Relaxed structures from a DFT study of Fe on Ag's site in Ag (Fm-3m)

They can include metastable forms and reference structures, such as a clean host or a free molecule. Learned potentials proposed many of the starting structures, and made any amorphous part.

A periodic cell (Ag107Fe, net moment 4.4 μB), relaxed in PBEsol:
108
Lattice="0 -12.1608 0 -12.1608 0 0 0 0 -12.1608" pbc="T T T"
Ag -0.004 -12.135 -12.14
Ag -10.164 -10.134 -12.14
Ag -2.004 -10.134 -12.14
Ag -0.004 -8.134 -12.14
Ag -10.164 -12.135 -10.14
Ag -2.004 -12.135 -10.14
Ag -8.102 -10.134 -10.14
Ag -4.066 -10.134 -10.14
Fe -0.004 -10.134 -10.14
Ag -10.164 -8.134 -10.14
Ag -6.084 -8.105 -10.14
Ag -2.004 -8.134 -10.14
Ag -8.116 -6.086 -10.14
Ag -4.052 -6.086 -10.14
Ag -0.004 -6.072 -10.14
Ag -10.136 -4.054 -10.14
Ag -6.084 -4.054 -10.14
Ag -2.033 -4.054 -10.14
Ag -8.116 -2.022 -10.139
Ag -4.052 -2.022 -10.139
Ag -0.004 -2.036 -10.14
Ag -6.084 -0.002 -10.14
Ag -8.117 -12.159 -8.115
Ag -4.052 -12.159 -8.115
Ag -0.004 -12.135 -8.139
Ag -10.164 -10.134 -8.139
Ag -6.084 -10.134 -8.111
Ag -2.004 -10.134 -8.139
Ag -8.117 -8.11 -8.115
Ag -4.052 -8.11 -8.115
Ag -0.004 -8.134 -8.139
Ag -10.14 -6.086 -8.115
Ag -6.084 -6.081 -8.114
Ag -2.028 -6.086 -8.115
Ag -8.111 -4.054 -8.114
Ag -4.057 -4.054 -8.114
Ag -0.004 -4.054 -8.111
Ag -10.14 -2.021 -8.115
Ag -6.084 -2.027 -8.114
Ag -2.028 -2.021 -8.115
Ag -10.14 -12.159 -6.092
Ag -2.028 -12.159 -6.092
Ag -8.116 -10.134 -6.091
Ag -4.052 -10.134 -6.091
Ag -0.004 -10.134 -6.077
Ag -10.14 -8.11 -6.092
Ag -6.084 -8.108 -6.086
Ag -2.028 -8.11 -6.092
Ag -8.112 -6.082 -6.087
Ag -4.056 -6.082 -6.087
Ag -0.004 -6.086 -6.091
Ag -10.139 -4.054 -6.086
Ag -6.084 -4.054 -6.086
Ag -2.029 -4.054 -6.086
Ag -8.112 -2.026 -6.087
Ag -4.056 -2.026 -6.087
Ag -0.004 -2.022 -6.091
Ag -6.084 0.001 -6.086
Ag -10.136 -10.134 -4.059
Ag -6.084 -10.134 -4.059
Ag -2.033 -10.134 -4.059
Ag -8.111 -8.109 -4.059
Ag -4.057 -8.109 -4.059
Ag -0.004 -8.105 -4.059
Ag -10.139 -6.081 -4.059
Ag -6.084 -6.081 -4.059
Ag -2.029 -6.081 -4.059
Ag -8.111 -4.054 -4.059
Ag -4.057 -4.054 -4.059
Ag -0.004 -4.054 -4.059
Ag -10.139 -2.027 -4.059
Ag -6.084 -2.027 -4.059
Ag -2.03 -2.027 -4.059
Ag -8.111 0.001 -4.059
Ag -4.057 0.001 -4.059
Ag -0.004 -0.003 -4.059
Ag -10.14 -12.159 -2.027
Ag -2.029 -12.159 -2.027
Ag -8.117 -10.134 -2.027
Ag -4.052 -10.134 -2.027
Ag -0.004 -10.134 -2.041
Ag -10.14 -8.11 -2.027
Ag -6.084 -8.109 -2.032
Ag -2.028 -8.11 -2.027
Ag -8.112 -6.082 -2.031
Ag -4.056 -6.082 -2.031
Ag -0.004 -6.086 -2.027
Ag -10.139 -4.054 -2.032
Ag -6.084 -4.054 -2.032
Ag -2.03 -4.054 -2.032
Ag -8.112 -2.026 -2.031
Ag -4.056 -2.026 -2.031
Ag -0.004 -2.022 -2.027
Ag -6.084 0.001 -2.032
Ag -8.117 -12.159 -0.003
Ag -4.052 -12.159 -0.003
Ag -6.084 -10.134 -0.008
Ag -8.117 -8.11 -0.003
Ag -4.052 -8.11 -0.003
Ag -10.14 -6.086 -0.003
Ag -6.084 -6.081 -0.004
Ag -2.028 -6.086 -0.003
Ag -8.111 -4.054 -0.004
Ag -4.057 -4.054 -0.004
Ag -0.004 -4.054 -0.008
Ag -10.14 -2.021 -0.003
Ag -6.084 -2.027 -0.004
Ag -2.028 -2.021 -0.003

A periodic cell (Ag107Fe, net moment 2.9 μB), relaxed in PBEsol:
108
Lattice="0 -12.1608 0 -12.1608 0 0 0 0 -12.1608" pbc="T T T"
Ag -8.114 -12.157 -12.157
Ag -4.047 -12.157 -12.157
Ag -8.114 -8.111 -12.157
Ag -4.047 -8.111 -12.157
Ag -10.138 -6.087 -12.157
Ag -6.08 -6.082 -12.159
Ag -2.023 -6.087 -12.157
Ag -8.109 -4.054 -12.159
Ag -4.052 -4.054 -12.159
Ag -10.138 -2.02 -12.157
Ag -6.08 -2.025 -12.159
Ag -2.023 -2.02 -12.157
Ag 0 -12.133 -12.133
Ag -10.162 -10.134 -12.133
Ag -1.999 -10.134 -12.133
Ag 0 -8.135 -12.133
Ag -10.162 -12.133 -10.134
Ag -1.999 -12.133 -10.134
Ag -8.102 -10.134 -10.134
Ag -4.059 -10.134 -10.134
Fe 0 -10.134 -10.134
Ag -10.162 -8.135 -10.134
Ag -6.08 -8.106 -10.134
Ag -1.999 -8.135 -10.134
Ag -8.114 -6.087 -10.134
Ag -4.047 -6.087 -10.134
Ag 0 -6.075 -10.134
Ag -10.133 -4.054 -10.134
Ag -6.08 -4.054 -10.134
Ag -2.028 -4.054 -10.134
Ag -8.114 -2.02 -10.134
Ag -4.047 -2.02 -10.134
Ag 0 -2.032 -10.134
Ag -6.08 -0.001 -10.134
Ag -8.114 -12.157 -8.111
Ag -4.047 -12.157 -8.111
Ag 0 -12.133 -8.135
Ag -10.162 -10.134 -8.135
Ag -6.08 -10.134 -8.106
Ag -1.999 -10.134 -8.135
Ag -8.114 -8.111 -8.111
Ag -4.047 -8.111 -8.111
Ag 0 -8.135 -8.135
Ag -10.138 -6.087 -8.111
Ag -6.08 -6.082 -8.109
Ag -2.023 -6.087 -8.111
Ag -8.109 -4.054 -8.109
Ag -4.052 -4.054 -8.109
Ag 0 -4.054 -8.106
Ag -10.138 -2.02 -8.111
Ag -6.08 -2.025 -8.109
Ag -2.023 -2.02 -8.111
Ag -10.138 -12.157 -6.087
Ag -6.08 -12.159 -6.082
Ag -2.023 -12.157 -6.087
Ag -8.114 -10.134 -6.087
Ag -4.047 -10.134 -6.087
Ag 0 -10.134 -6.075
Ag -10.138 -8.111 -6.087
Ag -6.08 -8.109 -6.082
Ag -2.023 -8.111 -6.087
Ag -8.109 -6.083 -6.083
Ag -4.052 -6.083 -6.083
Ag 0 -6.087 -6.087
Ag -10.136 -4.054 -6.082
Ag -6.08 -4.054 -6.082
Ag -2.025 -4.054 -6.082
Ag -8.109 -2.025 -6.083
Ag -4.052 -2.025 -6.083
Ag 0 -2.02 -6.087
Ag -8.109 -12.159 -4.054
Ag -4.052 -12.159 -4.054
Ag -10.133 -10.134 -4.054
Ag -6.08 -10.134 -4.054
Ag -2.028 -10.134 -4.054
Ag -8.109 -8.109 -4.054
Ag -4.052 -8.109 -4.054
Ag 0 -8.106 -4.054
Ag -10.136 -6.082 -4.054
Ag -6.08 -6.082 -4.054
Ag -2.025 -6.082 -4.054
Ag -8.109 -4.054 -4.054
Ag -4.052 -4.054 -4.054
Ag 0 -4.054 -4.054
Ag -10.136 -2.025 -4.054
Ag -6.08 -2.025 -4.054
Ag -2.025 -2.025 -4.054
Ag 0 -0.001 -4.054
Ag -10.138 -12.157 -2.02
Ag -6.08 -12.159 -2.025
Ag -2.023 -12.157 -2.02
Ag -8.114 -10.134 -2.02
Ag -4.047 -10.134 -2.02
Ag 0 -10.134 -2.032
Ag -10.138 -8.111 -2.02
Ag -6.08 -8.109 -2.025
Ag -2.023 -8.111 -2.02
Ag -8.109 -6.083 -2.025
Ag -4.052 -6.083 -2.025
Ag 0 -6.087 -2.02
Ag -10.136 -4.054 -2.025
Ag -6.08 -4.054 -2.025
Ag -2.025 -4.054 -2.025
Ag -8.109 -2.025 -2.025
Ag -4.052 -2.025 -2.025
Ag 0 -2.02 -2.02
Ag -6.08 -10.134 -0.001
Ag 0 -4.054 -0.001
